Relaxed structures: F-43m GaSb(110) on P2/c ScNbO4(110)

3 cells of GaSb(110) on 2 of ScNbO4(110), with [1-1-2] along [1-10]; the film is strained by −0.4% and −3.9% in the plane and +1.5% along its normal. The learned potential PET-MAD placed the film on the substrate, for up to three pairs of terminations. DFT then relaxed up to 6 Å on each side of the interface, with the rest of the substrate held and the rest of the film rigid, and the same atoms of each slab alone.

The interface (33 Ga, 20 Nb, 80 O, 33 Sb and 20 Sc atoms), relaxed in r2SCAN+rVV10:
186
Lattice="-0.0962 7.4417 0 -10.1778 0 0 0 0 56" pbc="T T F"
O -6.346 0.839 6.731
O -1.257 0.839 6.731
O -5.863 4.289 6.787
O -0.774 4.289 6.787
Sc -6.095 6.288 7.367
Sc -1.007 6.288 7.367
Nb -6.355 2.581 7.462
Nb -1.267 2.581 7.462
O -8.081 2.981 7.855
O -2.992 2.981 7.855
O -9.42 6.882 7.964
O -4.331 6.882 7.964
O -5.469 2.303 9.103
O -0.38 2.303 9.103
O -7.075 5.982 9.097
O -1.986 5.982 9.097
Sc -8.775 3.164 9.73
Sc -3.687 3.164 9.73
Nb -8.751 6.907 9.679
Nb -3.662 6.907 9.679
O -7.917 1.176 9.929
O -2.828 1.176 9.929
O -9.678 4.988 9.964
O -4.59 4.988 9.964
O -7.025 3.673 10.803
O -1.936 3.673 10.803
O -5.284 7.287 10.754
O -0.195 7.287 10.754
Sc -6.198 1.618 11.023
Sc -1.109 1.618 11.023
Nb -6.206 5.343 11.031
Nb -1.117 5.343 11.031
O -7.813 6.351 11.538
O -2.724 6.351 11.538
O -9.569 2.643 11.658
O -4.48 2.643 11.658
O -5.443 5.283 12.743
O -0.355 5.283 12.743
O -7.155 1.581 12.838
O -2.066 1.581 12.838
Nb -8.761 2.604 13.353
Nb -3.672 2.604 13.353
Sc -8.809 6.321 13.356
Sc -3.72 6.321 13.356
O -9.7 0.673 13.609
O -4.611 0.673 13.609
O -7.988 4.303 13.575
O -2.899 4.303 13.575
O -5.278 2.946 14.446
O -0.19 2.946 14.446
O -7.086 6.758 14.48
O -1.998 6.758 14.48
Nb -6.217 1.015 14.703
Nb -1.128 1.015 14.703
Sc -6.265 4.74 14.699
Sc -1.176 4.74 14.699
O -7.823 2.038 15.217
O -2.734 2.038 15.217
O -9.631 5.778 15.312
O -4.542 5.778 15.312
O -5.443 0.959 16.415
O -0.354 0.959 16.415
O -7.251 4.699 16.51
O -2.163 4.699 16.51
Sc -8.809 1.997 17.028
Sc -3.72 1.997 17.028
Nb -8.857 5.722 17.024
Nb -3.769 5.722 17.024
O -8.084 7.421 17.247
O -2.995 7.421 17.247
O -9.796 3.791 17.281
O -4.707 3.791 17.281
O -5.375 6.064 18.117
O -0.286 6.064 18.117
O -7.086 2.433 18.151
O -1.998 2.433 18.151
Sc -6.265 0.416 18.371
Sc -1.176 0.416 18.371
Nb -6.313 4.132 18.374
Nb -1.224 4.132 18.374
O -7.919 5.156 18.889
O -2.83 5.156 18.889
O -9.631 1.454 18.983
O -4.542 1.454 18.983
O -5.494 4.066 20.067
O -0.48 4.072 20.102
O -2.174 0.35 20.154
O -7.194 0.424 20.199
Nb -8.868 1.394 20.7
Nb -3.708 1.424 20.672
Sc -8.951 5.057 20.726
Sc -3.781 5.145 20.688
O -8.056 3.07 20.917
O -2.98 3.137 20.873
O -9.901 6.878 20.94
O -4.775 6.938 20.97
O -0.266 1.745 21.753
O -7.221 5.507 21.793
O -2.144 5.539 21.93
O -5.194 1.744 22.027
Sc -6.275 3.53 21.964
Nb -6.429 7.177 22.007
Sc -1.304 3.484 22.146
Nb -1.287 7.245 22.088
O -2.689 1.014 22.49
O -7.961 0.742 22.572
O -4.672 4.636 22.605
O -9.724 4.478 22.733
O -5.809 7.198 23.743
O -0.459 7.214 23.699
O -7.119 3.514 23.782
O -2.334 3.532 23.889
Sc -4.067 0.835 23.977
Nb -3.609 4.862 24.159
Nb -8.744 4.035 24.325
Sc -8.841 0.454 24.351
O -3.173 6.657 24.362
O -9.499 2.37 24.642
O -8.533 5.963 25.082
O -4.601 4.366 25.586
Sb -1.226 5.835 26.838
Sb -4.36 1.188 26.913
Sb -7.731 3.462 27.126
Ga -8.801 5.821 27.08
Ga -5.153 3.647 27.246
Ga -1.872 0.799 27.494
Sb -7.818 7.307 29.113
Ga -5.214 7.395 29.162
Ga -8.515 2.344 29.315
Sb -0.924 2.406 29.308
Sb -4.316 4.944 29.326
Ga -1.727 4.933 29.252
Sb -4.344 1.154 31.396
Ga -5.145 3.652 31.448
Ga -8.522 6.134 31.39
Sb -0.941 6.115 31.449
Ga -1.747 1.141 31.464
Sb -7.731 3.626 31.453
Ga -8.514 2.402 33.622
Sb -0.929 2.393 33.623
Sb -4.353 4.873 33.623
Ga -1.761 4.883 33.622
Sb -7.778 7.354 33.623
Ga -5.185 7.363 33.622
Sb -4.305 1.152 35.816
Ga -1.713 1.162 35.815
Sb -7.73 3.633 35.816
Ga -5.137 3.643 35.815
Ga -8.562 6.123 35.815
Sb -0.977 6.114 35.816
Ga -8.514 2.402 38.009
Sb -0.929 2.393 38.009
Sb -4.353 4.873 38.009
Ga -1.761 4.883 38.009
Sb -7.778 7.354 38.009
Ga -5.185 7.363 38.009
Sb -4.305 1.152 40.202
Ga -1.713 1.162 40.202
Sb -7.73 3.633 40.202
Ga -5.137 3.643 40.202
Ga -8.562 6.123 40.202
Sb -0.977 6.114 40.202
Ga -8.514 2.402 42.395
Sb -0.929 2.393 42.395
Sb -4.353 4.873 42.395
Ga -1.761 4.883 42.395
Sb -7.778 7.354 42.395
Ga -5.185 7.363 42.395
Sb -4.32 1.13 44.611
Ga -1.72 1.147 44.565
Sb -7.744 3.611 44.611
Ga -5.145 3.628 44.565
Ga -8.569 6.108 44.565
Sb -0.991 6.091 44.611
Sb -0.921 2.398 46.732
Sb -4.346 4.878 46.732
Sb -7.771 7.359 46.732
Ga -8.492 2.424 46.884
Ga -1.739 4.904 46.884
Ga -5.164 7.385 46.884
Ga -1.992 0.783 48.468
Ga -5.416 3.264 48.468
Ga -8.841 5.745 48.468
Sb -4.453 0.974 49.267
Sb -7.878 3.454 49.267
Sb -1.125 5.935 49.267

The strained slab of F-43m GaSb(110) alone (33 Ga and 33 Sb atoms), relaxed in r2SCAN+rVV10:
66
Lattice="-0.0962 7.4417 0 -10.1778 0 0 0 0 35.84" pbc="T T F"
Sb -4.482 0.971 6.662
Sb -7.907 3.452 6.662
Sb -1.154 5.932 6.662
Ga -2.017 0.79 7.449
Ga -5.441 3.271 7.448
Ga -8.866 5.752 7.448
Ga -8.512 2.428 9.051
Ga -1.759 4.908 9.051
Ga -5.184 7.389 9.051
Sb -0.941 2.401 9.194
Sb -4.366 4.881 9.194
Sb -7.791 7.362 9.194
Sb -4.337 1.127 11.312
Sb -7.762 3.608 11.312
Sb -1.009 6.088 11.312
Ga -1.739 1.144 11.369
Ga -5.163 3.625 11.369
Ga -8.588 6.105 11.369
Ga -8.534 2.4 13.533
Sb -0.949 2.39 13.533
Sb -4.374 4.871 13.533
Ga -1.781 4.88 13.533
Sb -7.798 7.351 13.533
Ga -5.206 7.361 13.533
Sb -4.325 1.15 15.726
Ga -1.733 1.159 15.726
Sb -7.75 3.63 15.726
Ga -5.158 3.64 15.726
Ga -8.582 6.121 15.726
Sb -0.997 6.111 15.726
Ga -8.534 2.4 17.919
Sb -0.949 2.39 17.919
Sb -4.374 4.871 17.919
Ga -1.781 4.88 17.919
Sb -7.798 7.351 17.919
Ga -5.206 7.361 17.919
Sb -4.325 1.15 20.113
Ga -1.733 1.159 20.113
Sb -7.75 3.63 20.113
Ga -5.158 3.64 20.113
Ga -8.582 6.121 20.113
Sb -0.997 6.111 20.113
Ga -8.534 2.4 22.306
Sb -0.949 2.39 22.306
Sb -4.374 4.871 22.306
Ga -1.781 4.88 22.306
Sb -7.798 7.351 22.306
Ga -5.206 7.361 22.306
Sb -4.34 1.127 24.522
Ga -1.74 1.145 24.476
Sb -7.765 3.608 24.522
Ga -5.165 3.625 24.476
Ga -8.59 6.106 24.476
Sb -1.011 6.089 24.522
Sb -0.942 2.395 26.643
Sb -4.366 4.876 26.643
Sb -7.791 7.356 26.643
Ga -8.513 2.421 26.795
Ga -1.76 4.902 26.795
Ga -5.184 7.382 26.795
Ga -2.012 0.781 28.379
Ga -5.437 3.261 28.379
Ga -8.861 5.742 28.379
Sb -4.473 0.971 29.178
Sb -7.898 3.452 29.178
Sb -1.145 5.933 29.178
